Relaxed structures from a DFT study of these cases:
- MoCl5 adsorbed on a full inhibitor layer of (dimethylamino)trimethylsilane (bound by SiMe3(NMe2) → SiC5H14N* + ½ H2; 2.0 per nm²), less one molecule per cell, on bare Mo(110)
- the reaction MoCl5 → MoCl4* + Cl* at a full inhibitor layer of (dimethylamino)trimethylsilane (bound by SiMe3(NMe2) → SiC5H14N* + ½ H2; 2.0 per nm²), less one molecule per cell, on bare Mo(110)
- the reaction MoCl5 → MoCl4* + Cl* at a full inhibitor layer of (dimethylamino)trimethylsilane (bound by SiMe3(NMe2) → SiC5H14N* + ½ H2; 2.0 per nm²) on bare Mo(110)
- MoCl5 adsorbed on a full inhibitor layer of (dimethylamino)trimethylsilane (bound by SiMe3(NMe2) → SiC5H14N* + ½ H2; 2.0 per nm²) on bare Mo(110)

They can include metastable forms and reference structures, such as a clean host or a free molecule. Learned potentials proposed many of the starting structures, and made any amorphous part.

A slab (C15Cl5H42Mo89N3Si3), relaxed in r2SCAN+rVV10 with the first 44 atoms held:
157
Lattice="12.9631 0 0 -6.1003 11.8623 0 0 0 25" pbc="T T F"
Mo 6.482 0 6
Mo 9.15 0.539 6
Mo 11.819 1.078 6
Mo 1.525 1.618 6
Mo 4.194 2.157 6
Mo 6.863 2.696 6
Mo 9.532 3.235 6
Mo -0.762 3.774 6
Mo 1.906 4.314 6
Mo 4.575 4.853 6
Mo 7.244 5.392 6
Mo -3.05 5.931 6
Mo -0.381 6.47 6
Mo 2.288 7.01 6
Mo 4.957 7.549 6
Mo 7.625 8.088 6
Mo -2.669 8.627 6
Mo 0 9.166 6
Mo 2.669 9.706 6
Mo 5.338 10.245 6
Mo -4.957 10.784 6
Mo -2.288 11.323 6
Mo 0 0 8.223
Mo 2.669 0.539 8.223
Mo 5.338 1.078 8.223
Mo 8.007 1.618 8.223
Mo 10.676 2.157 8.223
Mo 0.381 2.696 8.223
Mo 3.05 3.235 8.223
Mo 5.719 3.774 8.223
Mo 8.388 4.314 8.223
Mo -1.906 4.853 8.223
Mo 0.763 5.392 8.223
Mo 3.431 5.931 8.223
Mo 6.1 6.47 8.223
Mo 8.769 7.01 8.223
Mo -1.525 7.549 8.223
Mo 1.144 8.088 8.223
Mo 3.813 8.627 8.223
Mo 6.482 9.166 8.223
Mo -3.813 9.706 8.223
Mo -1.144 10.245 8.223
Mo 1.525 10.784 8.223
Mo 4.194 11.323 8.223
Mo 11.829 1.082 10.43
Mo 4.582 4.847 10.45
Mo 7.228 5.407 10.432
Mo -0.37 6.47 10.409
Mo 7.618 8.084 10.434
Mo -2.641 8.615 10.438
Mo 0.023 9.156 10.449
Mo -4.969 10.802 10.445
Mo 9.126 0.536 10.494
Mo 1.52 1.637 10.459
Mo 4.198 2.143 10.459
Mo 6.86 2.698 10.479
Mo 9.52 3.232 10.456
Mo -0.761 3.774 10.472
Mo 1.906 4.309 10.462
Mo 9.912 5.929 10.473
Mo 2.311 7.026 10.484
Mo 4.951 7.556 10.451
Mo 2.679 9.72 10.485
Mo 5.308 10.229 10.492
Mo -2.308 11.317 10.456
Mo 0.377 11.852 10.473
Mo 6.154 6.489 12.549
Mo 1.128 8.02 12.534
Mo 0.044 0.035 12.597
Mo 5.328 1.109 12.592
Mo 10.642 2.16 12.591
Mo 3.018 3.303 12.578
Mo 5.734 3.811 12.611
Mo 8.477 4.307 12.628
Mo -1.864 4.886 12.584
Mo 0.764 5.347 12.624
Mo 3.484 5.992 12.567
Mo 8.762 6.976 12.622
Mo -1.511 7.507 12.635
Mo 6.433 9.147 12.618
Mo -3.847 9.703 12.555
Mo -1.119 10.174 12.617
Mo 4.195 11.396 12.603
Mo 2.676 0.49 12.668
Mo 7.872 1.623 12.699
Mo 0.402 2.69 12.681
Mo 1.536 10.76 12.712
Mo 3.916 8.649 12.916
C 9.986 3.743 14.306
C 1.452 3.776 14.414
H 10.631 2.79 14.465
C 3.237 10.429 14.45
H 2.585 3.679 14.554
H 1.299 4.898 14.56
Cl 7.557 10.328 14.614
H -2.254 4.534 14.659
Cl -2.957 7.904 14.721
Mo -2.685 10.522 14.659
H 2.236 10.878 14.702
H 3.928 11.295 14.696
Cl 3.813 1.084 14.815
H 5.454 2.949 14.778
H 6.548 4.391 14.773
H 3.745 5.713 14.784
H 5.911 6.575 15.016
Cl -0.23 10.334 14.968
H 2.308 6.714 15.226
N 4.161 7.743 15.208
C 6.288 3.453 15.298
N 7.457 2.573 15.377
C 3.361 6.537 15.431
H 6.21 8.259 15.488
H -0.602 1.464 15.572
C 5.536 7.418 15.62
Si 8.928 3.481 15.83
H 6.243 0.93 15.878
Si 3.519 9.271 15.892
H 0.976 0.835 16.01
H 8.04 5.81 15.958
Si 0.943 3.292 16.22
H -1.169 4.614 16.192
H 7.948 0.716 16.263
C 7.13 1.435 16.253
C 0.224 1.578 16.281
H 5.897 3.738 16.287
H 1.19 8.392 16.278
H 3.482 6.158 16.452
H 10.142 1.443 16.594
C 8.511 5.106 16.646
H 0.18 5.644 16.585
H 5.669 10.375 16.565
H 5.56 7.096 16.671
C -0.238 4.648 16.755
C 1.985 8.855 16.862
C 9.856 2.399 17.039
H 9.427 5.58 17.01
C 4.757 10.034 17.057
Cl -3.013 10.324 17.061
H -0.131 1.337 17.287
H 2.648 1.253 17.325
H 6.929 1.757 17.286
H 1.564 9.757 17.312
H 10.773 2.896 17.357
N 2.243 3.332 17.366
H 7.851 4.962 17.507
H 4.289 10.906 17.525
H 4.046 2.266 17.681
H 2.257 8.178 17.679
C 2.962 2.161 17.833
H -0.478 4.562 17.818
H 9.261 2.195 17.932
H 1.999 5.365 17.87
H 5.04 9.349 17.861
H 3.629 4.724 18.146
C 2.555 4.483 18.184
H 2.796 2.012 18.909
H 2.312 4.294 19.24

A slab (C15Cl5H42Mo89N3Si3, net moment 1 μB), relaxed in r2SCAN+rVV10 with the first 44 atoms held:
157
Lattice="12.9631 0 0 -6.1003 11.8623 0 0 0 25" pbc="T T F"
Mo 6.482 0 6
Mo 9.15 0.539 6
Mo 11.819 1.078 6
Mo 1.525 1.618 6
Mo 4.194 2.157 6
Mo 6.863 2.696 6
Mo 9.532 3.235 6
Mo -0.762 3.774 6
Mo 1.906 4.314 6
Mo 4.575 4.853 6
Mo 7.244 5.392 6
Mo -3.05 5.931 6
Mo -0.381 6.47 6
Mo 2.288 7.01 6
Mo 4.957 7.549 6
Mo 7.625 8.088 6
Mo -2.669 8.627 6
Mo 0 9.166 6
Mo 2.669 9.706 6
Mo 5.338 10.245 6
Mo -4.957 10.784 6
Mo -2.288 11.323 6
Mo 0 0 8.223
Mo 2.669 0.539 8.223
Mo 5.338 1.078 8.223
Mo 8.007 1.618 8.223
Mo 10.676 2.157 8.223
Mo 0.381 2.696 8.223
Mo 3.05 3.235 8.223
Mo 5.719 3.774 8.223
Mo 8.388 4.314 8.223
Mo -1.906 4.853 8.223
Mo 0.763 5.392 8.223
Mo 3.431 5.931 8.223
Mo 6.1 6.47 8.223
Mo 8.769 7.01 8.223
Mo -1.525 7.549 8.223
Mo 1.144 8.088 8.223
Mo 3.813 8.627 8.223
Mo 6.482 9.166 8.223
Mo -3.813 9.706 8.223
Mo -1.144 10.245 8.223
Mo 1.525 10.784 8.223
Mo 4.194 11.323 8.223
Mo 6.491 0.015 10.448
Mo 9.148 0.533 10.433
Mo 11.821 1.071 10.441
Mo 9.527 3.235 10.449
Mo -0.77 3.787 10.434
Mo 4.597 4.853 10.448
Mo 7.597 8.091 10.428
Mo -0.021 9.18 10.444
Mo 5.348 10.215 10.43
Mo 1.53 1.628 10.455
Mo 4.187 2.126 10.488
Mo 6.875 2.708 10.45
Mo 1.926 4.312 10.452
Mo 7.247 5.4 10.485
Mo 9.89 5.921 10.476
Mo -0.376 6.493 10.47
Mo 2.288 7.006 10.453
Mo 4.936 7.531 10.491
Mo -2.688 8.597 10.484
Mo 2.674 9.703 10.478
Mo -4.927 10.799 10.487
Mo -2.288 11.324 10.46
Mo -3.861 9.697 12.544
Mo -1.119 10.274 12.51
Mo 4.196 11.366 12.55
Mo 5.353 1.09 12.589
Mo 8.049 1.614 12.572
Mo 10.759 2.163 12.575
Mo 0.395 2.603 12.571
Mo 3.063 3.234 12.565
Mo 5.698 3.772 12.582
Mo -1.864 4.777 12.558
Mo 6.168 6.53 12.609
Mo 1.198 8.139 12.644
Mo 6.448 9.16 12.58
Mo 1.552 10.816 12.632
Mo 6.834 11.837 12.582
Mo 0.815 5.409 12.658
Mo 3.353 5.952 12.703
Mo 8.774 6.963 12.677
Mo -1.628 7.54 12.66
Mo 8.455 4.249 12.763
Mo 3.754 8.67 12.774
Mo 2.702 0.521 12.867
H 9.877 0.33 14.284
C 2.659 11.82 14.315
C 1.951 2.348 14.353
Cl 5.072 5.348 14.45
Cl -0.323 8.588 14.545
H 0.9 2.711 14.572
H 2.557 3.262 14.625
H 8.268 0.904 14.67
C -3.167 6.974 14.661
Cl -0.382 4.948 14.807
H -2.099 6.757 14.833
Mo 1.348 6.661 14.998
H -0.844 11.362 14.971
H 4.881 1.224 15.19
H 9.572 2.255 15.216
H 10.712 3.595 15.237
H -3.346 7.94 15.151
H 5.881 8.623 15.156
H -2.598 9.733 15.163
H 5.727 10.388 15.157
N -2.909 11.803 15.192
N 8.652 4.154 15.268
N 3.902 9.335 15.313
H -4.29 10.221 15.399
C 4.606 0.205 15.502
H -0.085 0.27 15.473
H 7.243 2.6 15.543
C 9.765 3.244 15.631
H 3.889 7.246 15.643
C 5.343 9.47 15.602
C -3.253 10.455 15.656
Si 2.153 1.247 15.831
H 6.598 4.211 15.838
H 6.675 6.803 15.788
Si 2.945 10.793 15.843
Si 8.992 5.836 15.905
C 7.472 3.584 15.962
H 2.32 8.141 16.015
C 3.431 8.15 16.034
Cl 2.587 5.054 16.243
C 0.492 0.606 16.339
H 0.634 9.839 16.381
C 7.434 6.639 16.546
H 4.807 0.112 16.577
H 10.962 0.383 16.589
H 9.854 3.143 16.719
H 5.551 9.47 16.681
H -3.115 10.346 16.742
H -0.051 1.444 16.787
C 1.432 10.404 16.849
H 7.733 7.617 16.939
H 7.676 3.473 17.037
C 3.987 11.783 17.042
H 3.892 2.531 17.104
H 3.633 8.186 17.115
H 1.032 11.38 17.142
H -5.57 11.665 17.078
H -1.902 5.249 17.242
Cl 0.327 7.094 17.221
C 2.972 1.99 17.33
C -2.899 5.645 17.426
H 6.988 6.08 17.371
H 9.462 0.719 17.453
H 2.291 2.7 17.801
H 1.7 9.878 17.769
H -2.755 6.636 17.864
H 4.324 11.175 17.887
H 3.2 1.204 18.057
H 9.57 5.023 18.18

A slab (C15Cl5H42Mo89N3Si3, net moment 2.9 μB), relaxed in r2SCAN+rVV10 with the first 44 atoms held:
157
Lattice="12.9631 0 0 -6.1003 11.8623 0 0 0 25" pbc="T T F"
Mo 6.482 0 6
Mo 9.15 0.539 6
Mo 11.819 1.078 6
Mo 1.525 1.618 6
Mo 4.194 2.157 6
Mo 6.863 2.696 6
Mo 9.532 3.235 6
Mo -0.762 3.774 6
Mo 1.906 4.314 6
Mo 4.575 4.853 6
Mo 7.244 5.392 6
Mo -3.05 5.931 6
Mo -0.381 6.47 6
Mo 2.288 7.01 6
Mo 4.957 7.549 6
Mo 7.625 8.088 6
Mo -2.669 8.627 6
Mo 0 9.166 6
Mo 2.669 9.706 6
Mo 5.338 10.245 6
Mo -4.957 10.784 6
Mo -2.288 11.323 6
Mo 0 0 8.223
Mo 2.669 0.539 8.223
Mo 5.338 1.078 8.223
Mo 8.007 1.618 8.223
Mo 10.676 2.157 8.223
Mo 0.381 2.696 8.223
Mo 3.05 3.235 8.223
Mo 5.719 3.774 8.223
Mo 8.388 4.314 8.223
Mo -1.906 4.853 8.223
Mo 0.763 5.392 8.223
Mo 3.431 5.931 8.223
Mo 6.1 6.47 8.223
Mo 8.769 7.01 8.223
Mo -1.525 7.549 8.223
Mo 1.144 8.088 8.223
Mo 3.813 8.627 8.223
Mo 6.482 9.166 8.223
Mo -3.813 9.706 8.223
Mo -1.144 10.245 8.223
Mo 1.525 10.784 8.223
Mo 4.194 11.323 8.223
Mo 9.15 0.54 10.447
Mo 11.823 1.083 10.447
Mo -0.765 3.768 10.395
Mo 4.949 7.544 10.449
Mo 7.599 8.099 10.433
Mo 5.343 10.225 10.443
Mo -2.274 11.317 10.449
Mo 6.495 0.011 10.456
Mo 1.544 1.63 10.463
Mo 4.168 2.128 10.511
Mo 6.865 2.721 10.469
Mo 9.523 3.236 10.47
Mo 1.919 4.306 10.483
Mo 4.569 4.851 10.466
Mo 7.245 5.404 10.464
Mo 9.884 5.918 10.459
Mo -0.383 6.458 10.467
Mo 2.292 7.027 10.485
Mo -2.685 8.606 10.455
Mo -0.003 9.17 10.45
Mo 2.668 9.7 10.481
Mo -4.929 10.807 10.481
Mo -1.148 10.226 12.523
Mo 4.199 11.375 12.547
Mo 5.376 1.079 12.603
Mo 8.067 1.588 12.611
Mo 10.757 2.213 12.583
Mo 0.374 2.675 12.586
Mo 5.77 3.764 12.553
Mo -1.949 4.85 12.567
Mo 0.679 5.395 12.572
Mo 3.521 5.953 12.601
Mo 6.154 6.475 12.592
Mo 8.791 6.958 12.619
Mo -1.566 7.61 12.577
Mo 1.179 8.107 12.646
Mo 6.476 9.138 12.563
Mo -3.844 9.706 12.555
Mo 1.52 10.736 12.627
Mo 6.838 11.825 12.575
Mo 3.044 3.262 12.703
Mo 8.349 4.212 12.816
Mo 3.791 8.636 12.77
Mo 2.719 0.529 12.855
C -2.691 6.445 14.319
C 2.631 11.748 14.321
H 9.843 0.182 14.406
C 1.75 2.061 14.374
H -2.015 5.533 14.504
H 0.666 2.328 14.59
H 5.547 0.232 14.711
H 8.255 0.815 14.73
H 2.283 2.982 14.707
Cl 0.6 6.65 14.777
H -2.06 7.241 14.782
Cl 3.575 4.837 14.902
N 3.476 0.028 15.13
H 4.686 1.772 15.133
H 5.96 9.054 15.085
H -1.699 9.983 15.065
H 5.351 10.714 15.113
N 8.56 4.288 15.226
H 6.751 6.917 15.243
N 3.855 9.22 15.219
H 0.439 9.36 15.34
C 4.763 0.703 15.352
H 9.347 2.333 15.408
H 10.576 3.6 15.432
H -3.444 9.956 15.356
H 6.46 4.562 15.459
C 5.208 9.72 15.532
H -5.551 10.983 15.459
H 7.022 2.891 15.593
C -2.521 10.498 15.581
Si 9.05 5.979 15.673
Si 2.637 10.491 15.706
Si 2.129 0.968 15.848
C 9.57 3.339 15.765
C 7.26 3.928 15.845
H 4.486 7.298 15.827
H 2.722 7.558 15.793
C 7.531 7.009 16.004
H 7.816 8.064 16.038
C 3.69 8.008 16.05
C 0.99 9.794 16.173
C -5.365 11.689 16.271
H -0.173 0.414 16.434
H 5.116 0.59 16.385
H 5.388 9.749 16.614
H 0.406 10.629 16.57
Cl 0.318 3.915 16.725
Mo 1.902 5.634 16.707
H -2.32 10.438 16.661
H 9.555 3.335 16.862
H 7.298 4.026 16.938
H 7.11 6.738 16.978
H 1.065 9.05 16.97
H 10.308 0.041 17.082
H 3.715 8.239 17.123
H 3.465 2.58 17.245
H -2.011 5.458 17.232
H -5.159 11.13 17.188
C 3.287 11.34 17.249
C -2.973 5.971 17.286
C 2.781 1.745 17.404
H 8.628 0.187 17.593
H -2.762 7.008 17.567
H 3.315 0.977 17.977
H 1.966 2.115 18.025
H 9.407 5.533 18.101
H 3.461 10.64 18.071
Cl 3.632 5.172 18.215
Cl 0.713 6.945 18.236

A slab (C15Cl5H42Mo89N3Si3, net moment 2.9 μB), relaxed in r2SCAN+rVV10 with the first 44 atoms held:
157
Lattice="12.9631 0 0 -6.1003 11.8623 0 0 0 25" pbc="T T F"
Mo 6.482 0 6
Mo 9.15 0.539 6
Mo 11.819 1.078 6
Mo 1.525 1.618 6
Mo 4.194 2.157 6
Mo 6.863 2.696 6
Mo 9.532 3.235 6
Mo -0.762 3.774 6
Mo 1.906 4.314 6
Mo 4.575 4.853 6
Mo 7.244 5.392 6
Mo -3.05 5.931 6
Mo -0.381 6.47 6
Mo 2.288 7.01 6
Mo 4.957 7.549 6
Mo 7.625 8.088 6
Mo -2.669 8.627 6
Mo 0 9.166 6
Mo 2.669 9.706 6
Mo 5.338 10.245 6
Mo -4.957 10.784 6
Mo -2.288 11.323 6
Mo 0 0 8.223
Mo 2.669 0.539 8.223
Mo 5.338 1.078 8.223
Mo 8.007 1.618 8.223
Mo 10.676 2.157 8.223
Mo 0.381 2.696 8.223
Mo 3.05 3.235 8.223
Mo 5.719 3.774 8.223
Mo 8.388 4.314 8.223
Mo -1.906 4.853 8.223
Mo 0.763 5.392 8.223
Mo 3.431 5.931 8.223
Mo 6.1 6.47 8.223
Mo 8.769 7.01 8.223
Mo -1.525 7.549 8.223
Mo 1.144 8.088 8.223
Mo 3.813 8.627 8.223
Mo 6.482 9.166 8.223
Mo -3.813 9.706 8.223
Mo -1.144 10.245 8.223
Mo 1.525 10.784 8.223
Mo 4.194 11.323 8.223
Mo 9.145 0.54 10.443
Mo 11.826 1.084 10.447
Mo -0.762 3.769 10.398
Mo 4.948 7.541 10.446
Mo 7.599 8.098 10.431
Mo 5.337 10.223 10.43
Mo -2.277 11.313 10.45
Mo 6.491 0.009 10.457
Mo 1.554 1.631 10.474
Mo 4.169 2.129 10.506
Mo 6.865 2.724 10.467
Mo 9.525 3.233 10.475
Mo 1.916 4.308 10.485
Mo 4.569 4.851 10.465
Mo 7.243 5.399 10.462
Mo 9.885 5.917 10.462
Mo -0.385 6.466 10.471
Mo 2.292 7.029 10.483
Mo -2.683 8.611 10.472
Mo -0.001 9.172 10.457
Mo 2.668 9.699 10.481
Mo -4.93 10.806 10.471
Mo 6.455 9.139 12.541
Mo 4.194 11.371 12.535
Mo 6.812 11.842 12.546
Mo 5.343 1.067 12.589
Mo 8.044 1.577 12.611
Mo 10.759 2.22 12.584
Mo 0.384 2.675 12.602
Mo 5.769 3.748 12.556
Mo -1.944 4.855 12.566
Mo 0.686 5.399 12.579
Mo 3.519 5.955 12.595
Mo 6.163 6.467 12.591
Mo 8.792 6.929 12.612
Mo -1.566 7.615 12.589
Mo -3.853 9.699 12.554
Mo -1.143 10.261 12.55
Mo 1.526 10.746 12.641
Mo 3.056 3.252 12.711
Mo 1.179 8.116 12.651
Mo 8.359 4.201 12.808
Mo 3.793 8.635 12.768
Mo 2.711 0.545 12.854
C -2.704 6.441 14.328
C 2.671 11.768 14.313
H 9.881 0.25 14.351
C 1.823 2.101 14.37
H -2.007 5.543 14.503
H 0.723 2.34 14.571
H 8.275 0.823 14.726
H -3.534 9.309 14.743
H 2.324 3.016 14.752
Cl 0.615 6.688 14.782
H -2.084 7.243 14.796
Cl 3.611 4.893 14.896
H -1.417 10.254 14.934
H 6.037 8.95 15.028
H 5.538 10.657 15.042
N -3.2 11.37 15.136
N 8.614 4.222 15.217
H 6.723 6.765 15.239
N 3.958 9.25 15.212
H -5.002 10.259 15.168
H 4.928 0.111 15.338
H 9.482 2.296 15.35
H 10.66 3.61 15.393
C -3.943 10.132 15.375
H 6.508 4.412 15.485
H 0.602 9.361 15.524
C 5.347 9.677 15.483
C -1.809 11.107 15.517
H 7.131 2.764 15.592
C 9.666 3.303 15.726
Si 9.052 5.921 15.678
Si 2.785 10.556 15.726
Si 2.182 0.999 15.838
H 4.513 7.305 15.826
H 2.757 7.655 15.827
C 7.337 3.806 15.852
H 12.758 0.392 15.98
C 7.48 6.864 16.022
H 7.703 7.927 16.128
C 3.758 8.054 16.06
C 1.162 9.892 16.293
H 4.305 2.143 16.412
H -3.814 9.777 16.408
H 5.559 9.71 16.56
H -1.737 10.811 16.573
H 0.581 10.77 16.593
C 0.601 0.534 16.708
Mo 2 5.75 16.709
H 9.66 3.272 16.822
Cl 0.509 3.967 16.797
H 7.389 3.896 16.945
H 10.558 0.115 16.974
C 3.441 1.765 16.966
H 7.05 6.519 16.969
H 3.816 8.292 17.13
H -1.981 5.454 17.216
H 1.251 9.246 17.169
C 3.539 11.433 17.203
C -2.961 5.93 17.285
H -5.412 11.489 17.31
H 0.307 1.353 17.365
H 2.997 2.613 17.491
H 8.911 0.298 17.575
H -2.784 6.97 17.579
H 3.798 1.058 17.719
H 3.747 10.746 18.028
H 9.444 5.461 18.101
Cl 3.73 5.275 18.215
Cl 0.785 7.031 18.244

A slab (C15Cl5H42Mo89N3Si3, net moment 2.9 μB), relaxed in r2SCAN+rVV10 with the first 44 atoms held:
157
Lattice="12.9631 0 0 -6.1003 11.8623 0 0 0 25" pbc="T T F"
Mo 6.482 0 6
Mo 9.15 0.539 6
Mo 11.819 1.078 6
Mo 1.525 1.618 6
Mo 4.194 2.157 6
Mo 6.863 2.696 6
Mo 9.532 3.235 6
Mo -0.762 3.774 6
Mo 1.906 4.314 6
Mo 4.575 4.853 6
Mo 7.244 5.392 6
Mo -3.05 5.931 6
Mo -0.381 6.47 6
Mo 2.288 7.01 6
Mo 4.957 7.549 6
Mo 7.625 8.088 6
Mo -2.669 8.627 6
Mo 0 9.166 6
Mo 2.669 9.706 6
Mo 5.338 10.245 6
Mo -4.957 10.784 6
Mo -2.288 11.323 6
Mo 0 0 8.223
Mo 2.669 0.539 8.223
Mo 5.338 1.078 8.223
Mo 8.007 1.618 8.223
Mo 10.676 2.157 8.223
Mo 0.381 2.696 8.223
Mo 3.05 3.235 8.223
Mo 5.719 3.774 8.223
Mo 8.388 4.314 8.223
Mo -1.906 4.853 8.223
Mo 0.763 5.392 8.223
Mo 3.431 5.931 8.223
Mo 6.1 6.47 8.223
Mo 8.769 7.01 8.223
Mo -1.525 7.549 8.223
Mo 1.144 8.088 8.223
Mo 3.813 8.627 8.223
Mo 6.482 9.166 8.223
Mo -3.813 9.706 8.223
Mo -1.144 10.245 8.223
Mo 1.525 10.784 8.223
Mo 4.194 11.323 8.223
Mo 9.147 0.536 10.443
Mo -0.746 3.782 10.399
Mo 4.948 7.538 10.447
Mo 7.6 8.102 10.432
Mo 5.342 10.225 10.439
Mo 6.493 0.01 10.454
Mo 11.83 1.088 10.454
Mo 1.545 1.626 10.472
Mo 4.177 2.126 10.491
Mo 6.868 2.719 10.467
Mo 9.531 3.232 10.473
Mo 1.916 4.316 10.468
Mo 4.57 4.853 10.468
Mo 7.242 5.396 10.458
Mo 9.886 5.918 10.459
Mo -0.386 6.468 10.474
Mo 2.291 7.03 10.49
Mo -2.682 8.61 10.471
Mo -0.002 9.176 10.459
Mo 2.67 9.698 10.479
Mo -4.929 10.814 10.482
Mo -2.272 11.323 10.461
Mo 6.463 9.147 12.541
Mo 4.207 11.381 12.543
Mo 12.923 0.013 12.602
Mo 5.336 1.078 12.583
Mo 8.035 1.567 12.616
Mo 10.724 2.235 12.555
Mo 0.424 2.722 12.597
Mo 5.769 3.755 12.562
Mo -1.949 4.849 12.564
Mo 0.693 5.38 12.588
Mo 3.525 5.961 12.612
Mo 6.152 6.462 12.594
Mo 8.788 6.919 12.605
Mo -1.564 7.614 12.595
Mo -3.848 9.683 12.562
Mo -1.13 10.258 12.557
Mo 1.529 10.74 12.643
Mo 3.059 3.26 12.657
Mo 1.187 8.121 12.65
Mo 2.693 0.508 12.848
Mo 8.347 4.204 12.808
Mo 3.793 8.637 12.767
C -2.73 6.423 14.328
C 2.665 11.737 14.322
H 9.874 0.222 14.36
C 0.995 1.251 14.357
H -2.031 5.527 14.503
H 0.107 0.566 14.597
H 8.273 0.79 14.742
H 0.585 2.262 14.651
H -3.514 9.203 14.709
Cl 3.391 4.702 14.815
Cl 0.556 6.701 14.766
H -2.114 7.226 14.798
H 6.029 8.891 15
H -1.381 10.16 15.016
H -4.984 10.164 15.113
H 5.552 10.6 15.114
N -3.173 11.264 15.14
N 8.575 4.204 15.208
H 6.689 6.749 15.241
N 3.953 9.203 15.205
H 9.438 2.277 15.339
C -3.928 10.025 15.34
H 4.935 0.019 15.41
H 10.617 3.59 15.389
H 6.467 4.398 15.463
C 5.348 9.599 15.497
H 7.088 2.75 15.58
H 0.621 9.302 15.628
C -1.8 11.013 15.579
H 4.171 2.21 15.75
C 9.623 3.282 15.719
Si 9.018 5.901 15.672
H 4.444 7.212 15.725
Si 2.801 10.521 15.733
Si 2.088 0.824 15.841
C 7.294 3.792 15.837
H 2.708 7.62 15.788
C 7.447 6.839 16.024
C 3.722 7.979 16.007
H 7.666 7.901 16.146
H -3.829 9.66 16.372
C 1.198 9.859 16.365
C 3.427 1.922 16.493
Cl 0.361 3.834 16.648
H 5.559 9.561 16.574
H -1.765 10.729 16.641
Mo 1.851 5.63 16.656
H 0.614 10.735 16.665
H 9.615 3.25 16.814
H 10.599 0.115 16.897
H 3.024 2.824 16.948
H 7.341 3.886 16.93
H 7.017 6.481 16.966
H -5.883 11.479 17.007
H 3.815 8.172 17.084
H -2.029 5.417 17.225
H 1.324 9.233 17.25
C 3.602 11.419 17.175
C 1.032 0.288 17.287
H 3.927 1.364 17.291
C -3.006 5.9 17.286
H 8.98 0.278 17.571
H -2.822 6.939 17.583
H 0.592 1.176 17.747
H 3.861 10.747 17.997
Cl 3.606 5.185 18.138
H 9.389 5.435 18.096
H -4.465 11.652 18.052
Cl 0.644 6.906 18.201
